Relaxed crystal structures

CaBN (Cmcm), relaxed in r2SCAN:
{"group": "Cmcm", "cell": {"a": 3.625, "b": 12.372, "c": 3.357}, "sites": [["Ca", "4c", 0, 0.1518, 0.25], ["B", "4c", 0, 0.4577, 0.25], ["N", "4c", 0, 0.3466, 0.25]]}

Ca2BN2 (C2/m), relaxed in r2SCAN:
{"group": "C2/m", "cell": {"a": 11.952, "b": 3.557, "c": 9.06, "beta": 130.28}, "sites": [["Ca", "4i", 0.5934, 0, 0.8803], ["Ca", "4i", 0.7858, 0, 0.3785], ["B", "4i", 0.0939, 0, 0.1275], ["N", "4i", 0.2217, 0, 0.1417], ["N", "4i", 0.1033, 0, 0.2951]]}

Ca2VN3 (Cmcm), relaxed in r2SCAN:
{"group": "Cmcm", "cell": {"a": 9.274, "b": 6.247, "c": 5.374}, "sites": [["Ca", "8g", 0.1702, 0.6634, 0.25], ["V", "4c", 0, 0.096, 0.25], ["N", "4c", 0, 0.3697, 0.25], ["N", "8e", 0.1424, 0, 0]]}

Ca3B2N4 (C2/m), relaxed in r2SCAN:
{"group": "C2/m", "cell": {"a": 9.878, "b": 7.451, "c": 7.547, "beta": 108.57}, "sites": [["Ca", "8j", 0.0836, 0.2535, 0.3323], ["Ca", "4e", 0.25, 0.25, 0], ["B", "2a", 0, 0, 0], ["B", "2b", 0, 0.5, 0], ["B", "4i", 0.3319, 0, 0.3384], ["N", "4i", 0.0458, 0, 0.8514], ["N", "4i", 0.3779, 0, 0.8582], ["N", "8j", 0.3319, 0.1791, 0.3377]]}

Ca5Si2N6 (Cm), relaxed in r2SCAN:
{"group": "Cm", "cell": {"a": 6.289, "b": 9.867, "c": 6.006, "beta": 99.76}, "sites": [["Ca", "4b", 0, 0.2841, 0], ["Ca", "4b", 0.032, 0.1754, 0.52], ["Ca", "2a", 0.5676, 0, 0.4481], ["Si", "2a", 0.1685, 0, 0.1543], ["Si", "2a", 0.8424, 0, 0.8711], ["N", "4b", 0.2918, 0.1471, 0.2725], ["N", "4b", 0.7298, 0.1471, 0.7428], ["N", "2a", 0.1248, 0, 0.8549], ["N", "2a", 0.8797, 0, 0.1768]]}

Ca5Ti2N6 (Cm), relaxed in r2SCAN:
{"group": "Cm", "cell": {"a": 6.472, "b": 10.464, "c": 6.047, "beta": 95.46}, "sites": [["Ca", "4b", 0, 0.2627, 0], ["Ca", "4b", 0.0322, 0.1742, 0.5192], ["Ca", "2a", 0.5734, 0, 0.4455], ["Ti", "2a", 0.1846, 0, 0.1458], ["Ti", "2a", 0.8195, 0, 0.8812], ["N", "4b", 0.3119, 0.1503, 0.2699], ["N", "4b", 0.7163, 0.1532, 0.7413], ["N", "2a", 0.1058, 0, 0.828], ["N", "2a", 0.8923, 0, 0.2087]]}
